Relaxed point defects in C3H5NBr (P-1)

Each is one defect in a periodic cell, named by the atoms that it adds and removes. Nearby atoms may have rearranged, and its site needn't be the most stable one. Unless it was free, the lattice is the bulk crystal's, which may come from another functional.

One C vacancy (Br10C29H50N10, charge +4), relaxed in r2SCAN+rVV10:
99
Lattice="-5.5683 -3.4384 -7.9494 -6.5475 -2.4802 7.7976 -10.1126 5.9933 -0.0891" pbc="T T T"
C -15.013 2.081 -7.885
H -14.429 1.339 -7.347
C -5.621 -2.781 -7.177
H -5.589 -2.519 -6.13
H -9.267 -3.269 -5.246
H -10.226 1.675 -5.05
H -12.992 1.993 -5.045
Br -12.19 -0.073 -4.892
Br -8.273 -1.08 -4.552
N -13.297 2.857 -4.521
Br -6.969 -3.305 -4.055
H -14.228 2.692 -4.11
H -6.519 -0.41 -3.228
H -13.912 0.172 -3.2
H -9.816 -0.366 -3.095
Br -12.024 3.079 -3.125
N -5.817 0.308 -2.98
H -6.348 1.209 -3.025
H -14.984 -0.926 -2.584
H -10.84 0.834 -2.557
Br -11.385 -3.734 -2.521
H -15.352 0.719 -2.488
N -14.586 0.044 -2.407
H -4.399 -1.763 -2.273
N -10.394 -0.05 -2.288
H -11.157 -0.733 -2.178
C -5.258 0.101 -1.663
H -13.028 -1.822 -1.451
C -4.521 -1.056 -1.461
C -18.365 -0.119 -1.537
H -8.675 -1.859 -1.436
C -17.582 -1.221 -1.231
C -13.922 0.098 -1.118
C -9.585 0.06 -1.08
H -6.06 1.931 -0.864
H -9.044 -4.196 -0.832
C -13.108 -0.971 -0.779
C -8.747 -1 -0.775
C -18.508 0.96 -0.679
C -5.462 1.045 -0.672
H -10.337 2.023 -0.58
H -14.838 1.968 -0.536
C -12.861 -4.591 -0.314
C -14.135 1.178 -0.276
C -9.697 1.192 -0.291
H -13.492 -3.718 -0.204
C -3.971 -1.293 -0.212
H -13.497 3.809 -0.101
C -16.878 -1.24 -0.037
H -16.243 -2.087 0.218
C -8.023 -0.952 0.406
C -12.421 -0.942 0.429
C -17.812 0.938 0.527
C -4.918 0.81 0.583
H -11.763 -1.757 0.725
H -7.371 -1.77 0.699
C -4.202 -0.357 0.783
C -17.004 -0.152 0.811
C -13.453 1.21 0.936
C -8.967 1.245 0.889
C -12.596 0.163 1.249
C -8.17 0.158 1.222
H -17.887 1.773 1.22
H -5.056 1.53 1.388
H -9.003 2.118 1.534
H -13.616 2.022 1.642
H -15.324 -0.555 1.986
H -2.804 -1.1 2.109
N -3.744 -0.68 2.122
N -16.278 -0.186 2.082
N -11.875 0.22 2.514
N -7.499 0.172 2.513
H -16.181 0.764 2.503
H -4.416 -1.386 2.551
H -6.915 -0.678 2.637
H -11.241 -0.597 2.628
H -6.941 1.039 2.643
H -11.279 1.056 2.597
Br -9.984 -2.625 2.657
H -19.875 1.318 2.758
Br -16.042 3.124 2.789
Br -10.803 3.766 3.045
H -8.215 0.2 3.284
H -12.563 0.258 3.309
H -11.609 -2.232 4.082
H -12.777 3.485 4.364
H -7.653 -2.424 4.476
Br -14.438 0.227 4.647
Br -9.786 0.495 4.838
H -13.878 2.355 4.919
N -13.467 3.304 5.114
H -14.221 4.003 5.055
H -8.617 -1.193 5.176
N -8.029 -2.049 5.374
H -8.656 -2.753 5.786
H -15.863 2.34 5.782
H -11.942 1.391 6.022
C -6.933 -1.755 6.311
C -16.19 3.053 6.531

One C vacancy (Br10C29H50N10, charge -1, atomic moments summing to 0.6 μB), relaxed in r2SCAN+rVV10:
99
Lattice="-5.5683 -3.4384 -7.9494 -6.5475 -2.4802 7.7976 -10.1126 5.9933 -0.0891" pbc="T T T"
C -15.063 2.174 -7.852
H -14.35 1.715 -7.185
H -10.439 -1.668 -6.437
N -8.634 -3.398 -5.568
H -8.157 -2.473 -5.443
Br -7.967 -0.225 -5.183
Br -12.287 -0.28 -5.055
N -14.322 2.54 -5.041
H -9.321 -3.45 -4.774
H -13.635 1.822 -4.825
H -15.19 2.309 -4.563
H -10.683 2.419 -4.649
H -13.985 3.406 -4.628
H -13.899 0.174 -3.482
H -5.073 -0.08 -3.403
H -9.361 0.069 -3.347
Br -10.813 -3.215 -3.034
H -15.093 -0.806 -2.887
H -10.548 -0.918 -2.754
H -19.79 0.79 -2.787
H -15.295 0.885 -2.803
Br -11.868 2.756 -2.766
H -6.22 -1.084 -2.701
N -14.611 0.105 -2.713
H -6.442 0.616 -2.703
H -10.76 0.772 -2.707
Br -6.695 -3.28 -2.6
N -5.748 -0.148 -2.593
N -10.075 -0.003 -2.581
H -12.892 -1.721 -1.834
H -3.935 -1.871 -1.725
H -9.586 4.285 -1.683
H -8.584 -1.913 -1.54
C -18.486 -0.007 -1.366
C -13.963 0.098 -1.407
C -5.056 -0.08 -1.312
C -9.458 0.032 -1.259
C -17.54 -0.985 -1.105
C -13.08 -0.932 -1.112
C -4.132 -1.072 -1.016
C -8.694 -1.059 -0.88
H -13.742 -3.939 -0.774
H -14.942 1.897 -0.755
H -10.239 1.976 -0.759
C -13.063 -4.773 -0.668
H -6.06 1.715 -0.676
H -9.471 -4.29 -0.567
C -14.236 1.111 -0.501
C -5.334 0.947 -0.423
C -18.835 0.951 -0.427
C -9.633 1.136 -0.437
C -16.893 -0.989 0.124
C -12.446 -0.952 0.126
C -3.458 -1.037 0.199
C -12.225 -5.065 0.364
H -11.764 -1.756 0.387
H -16.138 -1.737 0.353
C -8.063 -1.044 0.355
H -12.833 4.197 0.355
H -7.451 -1.883 0.671
C -13.596 1.1 0.731
C -18.201 0.938 0.808
C -4.669 0.977 0.798
C -9.008 1.145 0.804
C -12.713 0.071 1.025
C -17.232 -0.022 1.057
C -3.745 -0.016 1.092
C -8.23 0.059 1.178
H -12.069 -4.498 1.271
H -13.782 1.889 1.453
H -9.12 1.998 1.467
H -18.468 1.673 1.561
N -16.552 0.002 2.347
N -12.063 0.086 2.327
H -15.864 -0.774 2.438
H -11.369 -0.691 2.434
H -2.378 -0.735 2.499
N -7.588 0.085 2.483
H -16.069 0.917 2.49
H -11.599 1.008 2.496
H -6.903 -0.687 2.595
H -7.11 1.011 2.65
Br -15.826 3.237 2.605
Br -10.198 -2.553 2.68
Br -11.362 3.275 2.726
H -12.765 -0.001 3.105
H -8.301 0.024 3.254
H -7.267 -2.429 4.241
H -12.825 3.53 4.511
Br -14.17 0.205 4.841
H -8.386 -3.422 4.932
H -8.683 -1.733 4.907
Br -9.791 0.343 4.905
N -7.964 -2.471 5.034
H -14.027 2.535 5.081
N -13.546 3.441 5.267
H -11.732 1.705 6.095
C -7.29 -2.375 6.299
C -16.448 2.691 6.646

One H vacancy (Br10C30H49N10, charge +1), loosely relaxed in r2SCAN+rVV10:
99
Lattice="-5.5683 -3.4384 -7.9494 -6.5475 -2.4802 7.7976 -10.1126 5.9933 -0.0891" pbc="T T T"
C -5.854 -2.67 -6.878
C -15.013 2.343 -6.754
H -10.399 -1.494 -6.327
H -6.115 -1.966 -6.093
N -14.362 2.287 -5.452
N -8.767 -3.339 -5.385
H -8.062 -4.094 -5.275
H -13.852 1.381 -5.322
H -13.643 3.009 -5.311
H -8.314 -2.411 -5.215
Br -12.423 -0.271 -5.079
Br -7.989 -0.15 -5.119
H -15.056 2.41 -4.664
H -9.481 -3.431 -4.615
H -13.892 -0.19 -3.45
H -9.458 0.108 -3.441
Br -12.176 2.858 -3.045
Br -10.921 -3.196 -2.92
Br -6.325 -3.142 -2.939
H -15.327 0.482 -2.854
H -15.056 -1.182 -2.796
H -10.622 -0.887 -2.8
H -5.962 -0.884 -2.797
H -19.758 0.855 -2.784
N -14.613 -0.247 -2.677
H -10.842 0.798 -2.744
N -10.149 0.034 -2.65
H -6.49 0.727 -2.557
N -5.672 0.083 -2.51
H -8.314 -1.692 -1.862
H -9.532 4.17 -1.765
H -12.813 -1.895 -1.575
H -4.044 -1.79 -1.554
C -13.991 -0.091 -1.364
C -18.403 0.103 -1.392
C -9.469 0.057 -1.362
C -5.05 0.079 -1.185
C -17.564 -0.955 -1.065
C -8.527 -0.932 -1.115
H -15.037 1.747 -0.963
C -9.752 4.903 -0.995
C -13.072 -1.044 -0.949
C -4.212 -0.975 -0.855
H -9.176 -4.022 -0.723
H -10.508 1.804 -0.654
C -14.323 1.013 -0.596
H -5.961 1.942 -0.606
H -13.756 -4.298 -0.525
C -18.633 1.155 -0.517
C -9.773 1.035 -0.428
C -13.018 -5.071 -0.324
C -5.29 1.135 -0.321
C -7.863 -0.948 0.106
C -16.941 -0.968 0.178
C -9.108 4.843 0.233
H -7.114 -1.706 0.321
C -12.488 -0.882 0.302
C -3.588 -0.979 0.388
H -8.369 4.073 0.436
H -16.274 -1.778 0.463
C -13.728 1.165 0.646
H -13.027 4.21 0.581
C -18.009 1.145 0.726
C -9.115 1.019 0.796
Br -11.171 -2.097 0.893
C -4.669 1.132 0.922
C -8.172 0.027 1.041
C -17.173 0.083 1.052
C -12.829 0.21 1.099
C -3.834 0.075 1.254
H -13.976 2.012 1.28
H -18.136 1.971 1.421
H -9.332 1.776 1.545
N -7.497 0.032 2.333
H -15.832 -0.687 2.449
H -6.797 -0.734 2.421
N -16.515 0.094 2.351
N -12.242 0.389 2.403
H -16.035 1.009 2.516
H -7.043 0.957 2.518
H -11.915 1.39 2.538
H -11.427 -0.218 2.567
Br -15.781 3.284 2.721
Br -11.314 3.377 2.779
H -8.191 -0.076 3.111
H -17.217 0.028 3.132
H -12.939 0.216 3.185
H -12.79 3.62 4.479
H -7.018 -2.42 4.589
H -11.543 -2.021 4.602
Br -9.844 -0.075 4.636
Br -14.198 0.271 4.945
H -13.955 2.605 5.089
H -8.198 -3.451 5.154
N -7.737 -2.526 5.348
H -8.426 -1.753 5.256
N -13.49 3.525 5.257
H -11.844 1.668 6.181
C -7.109 -2.561 6.659

One H vacancy (Br10C30H49N10, charge -1), loosely relaxed in r2SCAN+rVV10:
99
Lattice="-5.5683 -3.4384 -7.9494 -6.5475 -2.4802 7.7976 -10.1126 5.9933 -0.0891" pbc="T T T"
C -14.963 2.488 -6.839
H -10.388 -1.624 -6.388
N -14.317 2.457 -5.651
N -8.625 -3.386 -5.491
H -13.604 1.753 -5.501
H -8.147 -2.468 -5.352
Br -12.329 -0.302 -5.129
Br -7.997 -0.166 -5.137
H -14.22 3.315 -5.124
H -9.321 -3.441 -4.705
H -13.861 0.244 -3.51
H -9.413 0.111 -3.369
H -5.01 -0.004 -3.338
Br -10.825 -3.185 -2.997
Br -12.075 2.741 -2.956
H -15.102 -0.694 -2.944
H -15.241 1.005 -2.868
Br -6.549 -3.206 -2.77
H -10.59 -0.896 -2.787
N -14.588 0.193 -2.755
H -19.794 0.796 -2.783
H -6.139 -1.051 -2.679
H -10.822 0.794 -2.717
N -10.128 0.025 -2.602
H -6.409 0.646 -2.641
N -5.695 -0.1 -2.539
H -12.91 -1.668 -1.875
H -9.784 4.117 -1.757
H -3.935 -1.863 -1.65
H -8.461 -1.807 -1.666
C -18.452 0.042 -1.375
C -13.966 0.153 -1.436
C -9.502 0.041 -1.287
C -5.019 -0.045 -1.25
C -17.525 -0.951 -1.101
C -13.103 -0.892 -1.141
C -8.649 -1.002 -0.961
C -9.909 4.922 -1.039
C -4.122 -1.059 -0.944
H -14.942 1.949 -0.764
H -13.581 -4.048 -0.736
H -10.434 1.886 -0.684
H -9.394 -4.196 -0.624
H -5.995 1.773 -0.634
C -12.923 -4.88 -0.494
C -18.768 1.04 -0.469
C -14.251 1.148 -0.513
C -5.286 0.993 -0.37
C -9.761 1.08 -0.405
C -16.883 -0.939 0.131
C -12.499 -0.942 0.11
C -9.24 4.887 0.171
C -8.024 -1.006 0.28
C -3.463 -1.03 0.28
H -11.823 -1.754 0.364
H -16.149 -1.702 0.379
H -8.568 4.062 0.396
H -12.858 4.19 0.451
H -7.347 -1.811 0.553
C -12.258 -4.915 0.721
C -13.639 1.103 0.734
C -18.125 1.043 0.762
C -9.14 1.076 0.839
C -4.627 1.013 0.854
C -17.193 0.057 1.043
C -12.773 0.06 1.029
C -8.283 0.033 1.16
C -3.728 0.004 1.165
H -12.378 -4.102 1.43
H -18.366 1.804 1.498
H -13.832 1.881 1.467
H -9.323 1.88 1.546
N -12.14 0.043 2.341
N -16.538 0.079 2.345
H -15.845 -0.691 2.448
H -11.442 -0.731 2.441
N -7.639 0.045 2.465
H -16.073 1.003 2.506
H -11.685 0.967 2.539
H -6.964 -0.737 2.576
H -2.369 -0.719 2.579
H -7.149 0.963 2.631
Br -10.161 -2.58 2.75
Br -15.81 3.279 2.663
Br -11.431 3.2 2.783
H -12.85 -0.063 3.109
H -17.243 0 3.123
H -8.351 -0.012 3.239
H -7.184 -2.387 4.475
H -12.851 3.505 4.494
Br -14.185 0.223 4.919
Br -9.734 0.348 4.966
H -8.364 -3.359 5.093
H -14.037 2.539 5.133
H -8.539 -1.675 5.189
N -7.865 -2.463 5.265
N -13.55 3.451 5.279
H -11.736 1.714 6.119
C -7.179 -2.481 6.555

One N vacancy (Br10C30H50N9, charge +1), loosely relaxed in r2SCAN+rVV10:
99
Lattice="-5.5683 -3.4384 -7.9494 -6.5475 -2.4802 7.7976 -10.1126 5.9933 -0.0891" pbc="T T T"
C -5.875 -2.512 -6.897
C -15.109 2.446 -6.676
H -10.356 -1.533 -6.309
H -6.143 -1.772 -6.147
H -14.693 2.375 -5.674
N -8.708 -3.4 -5.421
H -8.22 -2.493 -5.254
Br -8.02 -0.168 -5.098
Br -12.499 -0.003 -5.148
H -9.401 -3.474 -4.636
H -12.392 1.329 -4.211
H -14.216 0.045 -3.565
H -9.39 0.05 -3.315
H -5.103 0.268 -3.223
Br -12.139 2.679 -3.089
Br -6.397 -3.105 -3.021
Br -10.928 -3.159 -2.947
H -15.46 -0.779 -2.882
H -15.483 0.921 -2.895
N -14.879 0.068 -2.767
H -19.78 0.771 -2.807
H -10.557 -0.976 -2.698
H -6.147 -0.915 -2.686
H -10.777 0.721 -2.615
N -10.091 -0.046 -2.533
N -5.769 0.046 -2.467
H -6.524 0.765 -2.525
H -13.179 -1.788 -1.855
H -8.321 -1.818 -1.693
H -9.626 4.207 -1.68
H -4.096 -1.805 -1.585
C -14.176 0.09 -1.486
C -18.405 0.018 -1.44
C -13.331 -0.964 -1.163
C -9.441 -0.03 -1.23
C -5.093 0.054 -1.173
C -17.559 -1.041 -1.13
C -8.529 -1.041 -0.96
C -4.233 -0.994 -0.873
H -15.056 1.963 -0.91
C -9.837 4.969 -0.933
H -9.14 -4.093 -0.767
H -13.714 -4.122 -0.607
C -18.592 1.084 -0.575
C -14.386 1.156 -0.624
H -10.446 1.753 -0.556
H -5.99 1.911 -0.56
C -13.015 -4.918 -0.358
C -9.727 0.974 -0.317
C -5.313 1.103 -0.293
C -16.882 -1.037 0.084
C -12.689 -0.958 0.071
H -12.037 -1.781 0.349
C -7.861 -1.033 0.258
C -3.572 -1.01 0.35
C -9.229 4.923 0.315
H -16.209 -1.847 0.353
H -7.127 -1.8 0.492
H -13.004 4.178 0.525
C -17.913 1.098 0.633
C -13.736 1.168 0.603
H -8.542 4.117 0.55
C -17.078 0.034 0.942
C -12.915 0.101 0.937
C -9.071 0.975 0.908
C -4.658 1.091 0.934
C -8.144 -0.025 1.169
C -3.805 0.035 1.23
H -18.02 1.923 1.329
H -13.878 1.992 1.296
H -9.289 1.746 1.642
H -10.517 -3.931 1.932
N -16.387 0.065 2.229
H -15.712 -0.727 2.338
H -11.537 -0.564 2.347
N -12.285 0.131 2.251
H -15.901 0.979 2.372
H -11.88 1.091 2.444
N -7.459 -0.02 2.457
Br -10.1 -2.751 2.635
H -6.86 -0.872 2.58
H -2.453 -0.738 2.621
H -6.846 0.797 2.591
Br -11.445 3.186 2.711
Br -15.793 3.25 2.758
H -17.056 0.018 3.024
H -12.977 -0.024 3.029
H -8.159 0.017 3.244
H -12.855 3.488 4.422
H -7.052 -2.433 4.581
Br -9.844 0.054 4.67
Br -14.268 0.229 4.915
H -14.017 2.517 5.093
H -8.327 -3.303 5.184
H -8.408 -1.62 5.228
N -13.529 3.433 5.229
N -7.777 -2.445 5.346
H -11.869 1.571 6.123
C -7.154 -2.468 6.668

One N vacancy (Br10C30H50N9, charge -1), loosely relaxed in r2SCAN+rVV10:
99
Lattice="-5.5683 -3.4384 -7.9494 -6.5475 -2.4802 7.7976 -10.1126 5.9933 -0.0891" pbc="T T T"
C -14.856 1.892 -7.712
H -14.136 1.163 -7.347
C -5.053 -2.977 -6.865
H -10.421 -1.639 -6.424
H -14.674 3.194 -6.014
N -8.651 -3.4 -5.529
H -8.181 -2.479 -5.386
Br -12.31 -0.293 -5.07
Br -8.058 -0.169 -5.074
H -9.339 -3.465 -4.737
H -13.854 1.954 -4.598
H -10.746 2.443 -4.612
H -14.537 2.186 -4.424
H -13.9 0.131 -3.51
H -5.017 -0.042 -3.386
H -9.393 0.061 -3.302
Br -10.775 -3.229 -2.967
H -15.109 -0.841 -2.919
H -15.289 0.859 -2.86
Br -6.577 -3.245 -2.8
H -19.697 0.793 -2.803
H -6.16 -1.065 -2.72
H -10.553 -0.947 -2.695
N -14.621 0.069 -2.745
H -6.41 0.632 -2.692
Br -11.895 2.716 -2.691
N -5.706 -0.121 -2.584
H -10.783 0.744 -2.619
N -10.09 -0.028 -2.519
H -12.86 -1.714 -1.871
H -3.95 -1.886 -1.678
H -8.431 -1.868 -1.584
H -9.666 4.298 -1.625
C -18.393 0.031 -1.372
C -13.987 0.065 -1.435
C -5.033 -0.067 -1.294
C -9.441 -0.002 -1.215
H -13.902 -3.998 -1.096
C -13.077 -0.941 -1.138
C -4.14 -1.079 -0.975
C -17.522 -0.999 -1.048
C -8.597 -1.052 -0.888
H -15.002 1.836 -0.77
C -13.165 -4.709 -0.733
H -9.27 -4.164 -0.665
H -6.014 1.746 -0.677
H -10.332 1.867 -0.632
C -18.686 1.045 -0.476
C -14.286 1.059 -0.515
C -5.302 0.969 -0.411
C -9.669 1.056 -0.348
C -12.441 -0.952 0.097
C -3.48 -1.052 0.249
C -16.916 -0.996 0.202
H -11.721 -1.726 0.347
C -7.958 -1.043 0.344
H -12.879 4.166 0.423
C -12.529 -4.53 0.488
H -16.223 -1.783 0.484
H -7.29 -1.853 0.625
C -13.658 1.056 0.725
C -18.097 1.049 0.781
C -4.651 1.001 0.817
C -9.034 1.065 0.888
C -12.75 0.045 1.008
H -12.764 -3.667 1.099
C -17.219 0.022 1.092
C -3.755 -0.013 1.125
C -8.189 0.012 1.211
H -18.337 1.825 1.501
H -13.87 1.835 1.452
H -9.194 1.883 1.583
N -12.104 0.064 2.314
H -11.409 -0.712 2.424
N -16.59 0.04 2.408
H -15.903 -0.736 2.517
H -2.386 -0.729 2.535
N -7.553 0.038 2.519
H -11.639 0.987 2.485
H -6.87 -0.735 2.635
H -16.11 0.955 2.573
Br -10.198 -2.642 2.708
H -7.082 0.968 2.69
Br -15.764 3.248 2.672
Br -11.387 3.243 2.673
H -12.805 -0.02 3.092
H -8.277 -0.029 3.28
H -7.178 -2.489 4.379
H -12.731 3.532 4.493
Br -9.832 0.33 4.846
Br -14.172 0.255 4.915
H -8.637 -1.869 4.969
H -8.272 -3.526 5.064
H -13.919 2.536 5.088
N -7.887 -2.557 5.15
N -13.446 3.453 5.26
H -11.745 1.647 6.189
C -7.257 -2.375 6.456
C -16.445 2.677 6.797

One Br vacancy (Br9C30H50N10, charge +1), loosely relaxed in r2SCAN+rVV10:
99
Lattice="-5.5683 -3.4384 -7.9494 -6.5475 -2.4802 7.7976 -10.1126 5.9933 -0.0891" pbc="T T T"
C -15.022 2.478 -6.949
H -10.529 -1.566 -6.388
H -13.585 1.793 -5.586
N -14.392 2.453 -5.631
N -8.857 -3.405 -5.547
H -8.416 -2.467 -5.367
H -14.097 3.409 -5.321
Br -12.433 -0.19 -5.199
Br -7.989 -0.315 -5.018
H -15.082 2.063 -4.962
H -9.566 -3.516 -4.777
H -13.719 -0.059 -3.384
H -9.491 0.073 -3.385
H -5.091 0.102 -3.407
Br -10.873 -3.19 -2.982
Br -12.194 2.711 -2.953
H -14.748 -1.223 -2.757
H -10.661 -0.909 -2.756
H -6.525 -0.508 -2.822
H -15.227 0.37 -2.782
H -6.304 1.12 -2.75
H -19.837 0.831 -2.712
H -10.88 0.785 -2.706
N -14.415 -0.231 -2.608
N -10.19 0.012 -2.601
N -5.805 0.205 -2.634
H -4.108 -1.69 -1.796
H -9.702 4.091 -1.828
H -8.564 -1.848 -1.669
H -12.724 -1.929 -1.54
C -13.821 -0.094 -1.288
C -9.524 0.037 -1.306
C -18.43 0.099 -1.347
C -5.181 0.12 -1.322
C -17.526 -0.918 -1.064
C -9.869 4.887 -1.108
C -8.688 -1.022 -0.974
C -4.314 -0.927 -1.049
C -12.939 -1.085 -0.889
H -13.689 -4.162 -0.826
H -14.829 1.748 -0.802
H -10.414 1.903 -0.719
C -12.994 -4.957 -0.571
H -9.301 -4.093 -0.596
H -6.113 1.942 -0.646
C -14.122 0.99 -0.478
C -18.691 1.123 -0.446
C -9.747 1.093 -0.435
C -5.433 1.129 -0.404
C -9.206 4.881 0.113
C -3.676 -0.974 0.186
C -16.881 -0.93 0.167
C -12.318 -0.976 0.347
C -8.052 -1.028 0.262
H -13.096 4.214 0.329
H -16.183 -1.725 0.42
H -8.51 4.086 0.367
H -7.39 -1.84 0.553
C -12.334 -4.96 0.653
H -11.614 -1.732 0.686
C -18.04 1.112 0.783
C -13.509 1.101 0.765
C -9.115 1.093 0.804
C -4.792 1.09 0.826
C -8.279 0.032 1.127
C -3.931 0.038 1.098
C -17.151 0.087 1.071
C -12.61 0.116 1.147
H -12.505 -4.163 1.371
H -13.741 1.936 1.421
H -18.235 1.893 1.513
H -9.256 1.916 1.5
N -7.619 0.048 2.427
N -16.507 0.093 2.378
H -15.811 -0.666 2.483
H -6.922 -0.72 2.521
H -2.576 -0.717 2.502
N -11.964 0.23 2.452
H -16.043 1.017 2.549
H -11.303 -0.553 2.618
H -7.151 0.97 2.59
H -11.448 1.117 2.566
Br -15.758 3.3 2.651
Br -10.218 -2.785 2.784
H -17.219 0.002 3.148
Br -11.192 3.668 3.086
H -8.313 -0.041 3.21
H -12.682 0.225 3.228
H -7.145 -2.488 4.411
H -12.86 3.648 4.54
Br -14.208 0.359 4.805
Br -9.774 0.187 4.937
H -8.314 -3.493 5.034
H -8.54 -1.807 5.096
H -13.984 2.585 5.137
N -7.844 -2.571 5.192
N -13.55 3.52 5.319
H -11.774 1.731 6.161
C -7.18 -2.552 6.488

One interstitial C atom (Br10C31H50N10, charge -2), loosely relaxed in r2SCAN+rVV10:
101
Lattice="-5.5683 -3.4384 -7.9494 -6.5475 -2.4802 7.7976 -10.1126 5.9933 -0.0891" pbc="T T T"
C -5.888 -2.618 -7.019
C -15.095 2.324 -6.953
H -10.485 -1.581 -6.404
H -6.051 -1.936 -6.191
N -14.443 2.157 -5.738
H -13.952 1.273 -5.633
N -8.761 -3.398 -5.504
H -8.25 -2.495 -5.342
Br -7.905 -0.301 -5.104
Br -12.324 -0.327 -4.853
H -15.033 2.37 -4.936
H -9.463 -3.452 -4.727
H -13.121 3.126 -4.379
C -12.232 3.444 -3.843
H -14.042 0.076 -3.461
H -9.178 0.118 -3.316
Br -10.736 -3.092 -2.854
Br -6.391 -3.133 -2.902
H -15.307 -0.843 -2.906
H -6.043 -0.848 -2.852
H -6.287 0.838 -2.785
H -15.416 0.875 -2.831
H -10.324 -0.925 -2.705
N -14.785 0.051 -2.716
N -5.586 0.076 -2.667
H -10.6 0.745 -2.651
H -19.826 0.842 -2.729
N -9.879 0.015 -2.535
Br -12.187 2.453 -2.168
H -13.022 -1.749 -1.882
H -3.923 -1.721 -1.736
H -8.258 -1.826 -1.562
C -18.453 0.044 -1.379
C -14.162 0.013 -1.403
C -4.987 0.091 -1.34
C -9.264 0.047 -1.214
C -17.647 -1.043 -1.082
C -13.237 -0.984 -1.143
C -4.125 -0.941 -1.014
C -8.44 -1.013 -0.867
H -15.179 1.777 -0.719
H -5.978 1.894 -0.711
H -9.146 -4.065 -0.641
H -10.127 1.942 -0.642
H -13.801 -4.081 -0.529
C -14.454 1.004 -0.482
C -18.591 1.104 -0.5
C -13.094 -4.903 -0.425
C -5.289 1.1 -0.439
C -9.514 1.1 -0.346
C -9.262 4.931 -0.095
H -8.546 4.117 0.002
C -16.941 -1.056 0.109
C -12.57 -0.985 0.077
C -3.528 -0.965 0.235
H -16.279 -1.887 0.341
H -11.856 -1.766 0.322
C -7.851 -1.021 0.391
H -12.946 4.239 0.415
H -7.202 -1.839 0.69
C -13.775 1.02 0.725
C -17.878 1.089 0.686
C -4.702 1.077 0.822
C -8.934 1.077 0.916
C -17.029 0.018 1.008
C -12.847 0.025 0.987
C -3.83 0.045 1.135
C -8.116 0.015 1.271
H -17.986 1.915 1.382
H -13.974 1.798 1.456
H -9.127 1.883 1.616
N -16.318 0.014 2.182
H -15.644 -0.735 2.311
N -12.175 0.051 2.276
H -11.457 -0.717 2.36
H -11.73 0.983 2.445
Br -10.236 -2.499 2.459
H -2.531 -0.759 2.548
H -16.024 0.918 2.543
N -7.564 -0.005 2.615
H -6.89 -0.797 2.748
Br -11.514 3.236 2.665
Br -15.682 3.388 2.685
H -7.096 0.908 2.842
H -12.861 -0.049 3.062
H -8.341 -0.082 3.317
H -17.88 0.665 3.427
H -18.801 2.01 4.242
H -11.412 -2.31 4.361
H -7.428 -2.333 4.414
H -12.936 3.535 4.481
Br -10.017 0.446 4.77
Br -14.213 0.214 4.884
N -8 -2.175 5.243
H -8.555 -1.326 5.174
H -14.119 2.599 5.151
N -13.594 3.483 5.291
H -16.288 1.987 5.665
H -11.988 1.575 6.164
C -7.287 -2.304 6.434
C -16.475 2.656 6.501

One interstitial C atom (Br10C31H50N10, charge +1, atomic moments summing to 0.5 μB), relaxed in r2SCAN+rVV10:
101
Lattice="-5.5683 -3.4384 -7.9494 -6.5475 -2.4802 7.7976 -10.1126 5.9933 -0.0891" pbc="T T T"
C -14.713 1.69 -7.51
C -14.649 2.66 -6.564
H -10.367 -1.544 -6.291
N -8.654 -3.356 -5.458
H -8.175 -2.438 -5.317
H -13.715 1.33 -5.261
N -14.135 2.29 -5.261
Br -7.98 -0.115 -5.072
Br -12.412 -0.365 -5.031
H -13.395 2.916 -4.897
H -9.33 -3.424 -4.655
H -10.703 2.393 -4.646
H -14.91 2.354 -4.539
H -14.054 -0.221 -3.544
H -9.414 0.083 -3.375
Br -6.368 -3.185 -3.006
H -15.434 0.58 -2.955
Br -10.798 -3.242 -2.946
H -15.28 -1.094 -2.846
H -10.559 -0.958 -2.777
N -14.769 -0.197 -2.769
H -19.653 0.813 -2.836
Br -12.086 2.732 -2.826
H -6.132 -0.888 -2.733
H -10.816 0.724 -2.669
N -10.11 -0.031 -2.591
H -6.633 0.729 -2.458
N -5.826 0.069 -2.444
H -12.731 -1.653 -1.872
H -8.397 -1.855 -1.75
H -4.137 -1.802 -1.59
C -14.104 -0.033 -1.48
H -9.564 4.346 -1.512
C -18.336 0.035 -1.421
C -9.444 -0.033 -1.298
C -13.053 -0.882 -1.174
C -5.142 0.054 -1.153
C -17.57 -1.062 -1.047
C -8.573 -1.074 -1.015
C -4.272 -0.991 -0.878
H -15.321 1.649 -0.912
H -9.03 -4.038 -0.801
C -13.193 -4.665 -0.661
C -14.519 0.974 -0.624
C -18.53 1.115 -0.573
H -10.385 1.788 -0.636
H -6.052 1.896 -0.505
C -9.696 0.984 -0.388
C -5.352 1.098 -0.266
C -12.413 -0.733 0.05
C -16.981 -1.084 0.213
C -7.916 -1.098 0.211
H -11.569 -1.365 0.308
C -3.582 -0.995 0.33
C -12.565 -3.999 0.412
H -7.204 -1.886 0.445
H -16.364 -1.921 0.527
H -13.007 4.193 0.483
H -12.916 -2.991 0.596
C -13.889 1.105 0.606
C -17.942 1.094 0.686
H -8.678 4.176 0.692
C -9.051 0.956 0.842
C -12.869 0.228 0.937
C -4.66 1.095 0.938
C -8.165 -0.079 1.117
C -17.179 -0.003 1.059
C -11.574 -4.458 1.22
C -3.788 0.052 1.216
H -14.199 1.881 1.301
H -18.058 1.933 1.365
H -9.229 1.738 1.574
Br -10.696 -3.152 2.334
N -12.276 0.343 2.259
H -11.499 -0.309 2.419
N -7.478 -0.066 2.4
N -16.552 0.005 2.376
H -11.894 1.319 2.412
H -15.852 -0.765 2.479
H -6.781 -0.836 2.492
H -2.393 -0.688 2.578
H -16.089 0.924 2.558
H -7.018 0.856 2.572
Br -11.272 3.333 2.626
Br -15.806 3.212 2.76
H -12.976 0.192 3.029
H -8.176 -0.166 3.177
H -12.693 3.564 4.445
Br -9.963 -0.2 4.508
H -7.023 -2.578 4.585
H -11.726 -2.051 4.633
Br -14.248 0.309 4.922
H -13.88 2.557 5.04
H -8.509 -1.967 5.132
H -18.223 2.361 5.201
N -13.398 3.472 5.213
N -7.752 -2.642 5.351
H -11.88 1.538 6.22
C -7.15 -2.373 6.654
H -8.453 -0.7 6.822
C -16.313 2.697 6.957
